Os6BSi2 (P-62m)

Os6BSi2 was built from Fe6BSi2 (P-62m; itself a constructed crystal) by replacing Fe by Os.

Method
Structure relaxed by r2SCAN in a DFT program. Relaxed separately: the hybrid HSE06, PBEsol and the machine-learned potential PET-OMat-S.

Computing times, on virtual CPUs of a shared AMD EPYC server
Method | k-points | One run
r2SCAN | 6×6×11 | 59 s on 1 CPU
PBEsol | 6×6×11 | 39 s on 1 CPU
r2SCAN (second run) | 6×6×11 | 43 s on 1 CPU
HSE06 | 6×6×10 | 2 min on 6 CPUs
HSEsol | 6×6×10 | 97 s on 6 CPUs
PET-OMat-S | n/a | under 1 s on 1 CPU
One run is the wall time to compute the 9-atom cell from scratch, at fixed geometry with those k-points, plus any analysis of its bands, orbitals and charges, which differs between methods.

A machine-learned potential finds that this structure, once disturbed, distorts and gains at least 88 meV per atom. HSE06 tends to make a metal's bands too wide and its moments too large, so a GGA is often nearer to measurement. The density of states is a broadened average over interpolated bands, and can be 20% or more from the value at the Fermi level itself.

Structure
data_Os6BSi2
_symmetry_space_group_name_H-M 'P-62m'
_symmetry_Int_Tables_number 189
_cell_length_a 6.879
_cell_length_b 6.879
_cell_length_c 2.78
_cell_angle_alpha 90
_cell_angle_beta 90
_cell_angle_gamma 120
loop_
_atom_site_label
_atom_site_fract_x
_atom_site_fract_y
_atom_site_fract_z
B1 0 0 0.5
Si1 0.3333 0.6667 0
Os1 0 0.2407 0
Os2 0 0.5948 0.5

Stability
At 0 K, r2SCAN finds it unstable against strain. In r2SCAN it is unstable against its elements.

Properties
Formation energy (eV/atom): r2SCAN gives 0.057, HSE06 gives 0.034, PBEsol gives 0.023, PET-OMat-S gives 0.049
Volume per atom (Å³): r2SCAN gives 12.66, HSE06 gives 12.52, PBEsol gives 12.58, PET-OMat-S gives 12.96
Density of states at E_F (states/eV per atom): r2SCAN gives 0.60, HSE06 gives 0.48, PBEsol gives 0.62
Highest phonon at Γ (cm⁻¹): HSE06 gives 675, PBEsol gives 655, PET-OMat-S gives 684

It has no band gap in r2SCAN, and the states at the Fermi level are mainly Os d. It has none in HSE06 or HSEsol either.